Relaxed structures: Ba0.5Pb0.5HfO3/PbSnO3 on Ba0.5Pb0.5HfO3(001)

Each layer is strained to the substrate's lattice, and an alloy is one ordered cell. In a superlattice, the layers' middles were held while the interfaces relaxed.

Bulk Ba0.5Pb0.5HfO3, strained in its (001) plane, started from a⁻a⁻c⁻ tilts (Ba0.5Pb0.5HfO3), relaxed in r2SCAN:
{"group": "P2/c", "cell": {"a": 5.861, "b": 5.861, "c": 8.332, "beta": 90.15}, "sites": [["Ba", "2e", 0, 0.4977, 0.25], ["Hf", "2a", 0, 0, 0], ["Hf", "2b", 0.5, 0.5, 0], ["O", "2e", 0, 0.0197, 0.75], ["O", "2f", 0.5, 0.4624, 0.75], ["O", "4g", 0.2228, 0.2778, 0.0087], ["O", "4g", 0.2777, 0.2228, 0.4894], ["Pb", "2f", 0.5, 0.0252, 0.75]]}

A superlattice of the two layers (5 Ba, 11 Hf, 72 O, 19 Pb and 13 Sn atoms), relaxed in r2SCAN:
120
Lattice="5.861 0 0 0 5.861 0 0 0 48.8947" pbc="T T T"
Sn 2.932 2.911 0.032
Hf 0 5.836 0.056
O 4.429 1.49 0.199
O 4.458 4.346 0.28
O 0.163 0.022 2.104
O 2.925 2.888 2.098
Pb 5.519 2.958 2.118
Ba 2.907 5.858 2.1
O 4.498 4.294 4.009
O 4.351 1.405 4.116
Hf 0.005 0.023 4.166
Hf 2.859 2.935 4.181
O 1.565 4.481 4.24
O 1.462 1.471 4.356
O 3.192 3.045 6.246
Pb 5.661 3.132 6.238
Ba 2.9 0.039 6.26
O 5.709 5.623 6.252
O 1.37 1.561 8.142
Hf 0 0 8.328
O 4.288 1.358 8.33
Hf 2.93 2.93 8.328
O 1.573 4.503 8.326
O 4.491 4.3 8.514
O 0.128 0.235 10.41
Pb 0.162 2.766 10.41
O 2.693 2.805 10.41
Ba 2.967 5.824 10.41
O 4.491 4.3 12.306
Hf 0 0 12.492
O 4.288 1.358 12.49
Hf 2.93 2.93 12.492
O 1.573 4.503 12.494
O 1.37 1.561 12.678
Ba 2.894 0.037 14.574
O 3.168 3.056 14.574
Pb 5.699 3.095 14.574
O 5.733 5.626 14.574
O 1.448 1.483 16.462
Hf 2.862 2.932 16.642
O 1.57 4.486 16.604
Hf 0.004 0.016 16.664
O 4.343 1.397 16.697
O 4.499 4.292 16.829
O 0.161 0.044 18.732
O 2.932 2.877 18.732
Pb 5.506 2.949 18.721
Ba 2.909 5.848 18.73
O 4.482 4.335 20.558
O 4.409 1.467 20.668
Hf 2.912 2.9 20.823
Hf 5.851 5.83 20.785
O 1.432 1.525 20.992
O 1.613 4.529 20.958
Pb 5.854 2.621 22.839
O 5.609 0.129 22.868
O 3.24 3.087 22.87
Pb 2.823 5.625 22.88
O 1.447 1.506 24.586
O 1.521 4.462 24.604
Sn 2.925 2.902 24.87
Sn 0.003 5.825 24.876
O 4.492 1.579 25.1
O 4.328 4.49 25.15
O 0.336 0.184 26.885
Pb 5.792 2.698 26.87
O 2.597 3.108 26.884
Pb 2.993 5.616 26.874
O 4.471 1.555 28.596
O 4.325 4.482 28.597
Sn 2.941 2.903 28.896
Sn 5.851 5.836 28.895
O 1.453 1.497 29.191
O 1.481 4.43 29.184
O 5.483 0.136 30.896
Pb 0.098 2.76 30.883
O 3.31 3.065 30.896
Pb 2.832 5.691 30.883
O 1.464 1.466 32.56
O 1.466 4.397 32.56
Sn 0 0 32.899
Sn 2.93 2.93 32.899
O 4.395 1.464 33.238
O 4.397 4.395 33.238
O 0.403 0.003 34.899
O 2.527 2.934 34.899
Pb 5.757 2.927 34.899
Pb 3.034 5.857 34.899
O 4.395 1.464 36.559
O 4.397 4.395 36.559
Sn 0 0 36.898
Sn 2.93 2.93 36.898
O 1.464 1.466 37.237
O 1.466 4.397 37.237
Pb 2.827 0.004 38.898
Pb 0.104 2.934 38.898
O 3.334 2.927 38.898
O 5.458 5.858 38.898
O 1.468 1.474 40.566
O 1.466 4.407 40.572
Sn 2.939 2.919 40.889
Sn 5.853 5.854 40.889
O 4.447 1.531 41.212
O 4.35 4.457 41.211
O 0.362 0.166 42.892
Pb 5.774 2.736 42.909
O 2.576 3.097 42.894
Pb 3.006 5.646 42.907
O 4.347 4.469 44.611
O 4.473 1.561 44.653
Sn 2.92 2.902 44.902
Sn 0.01 5.831 44.891
O 1.447 1.508 45.196
O 1.526 4.461 45.18
O 5.602 0.119 46.892
Pb 0.007 2.659 46.94
O 3.282 3.11 46.902
Pb 2.84 5.632 46.887
O 1.468 1.5 48.744
O 1.587 4.482 48.774
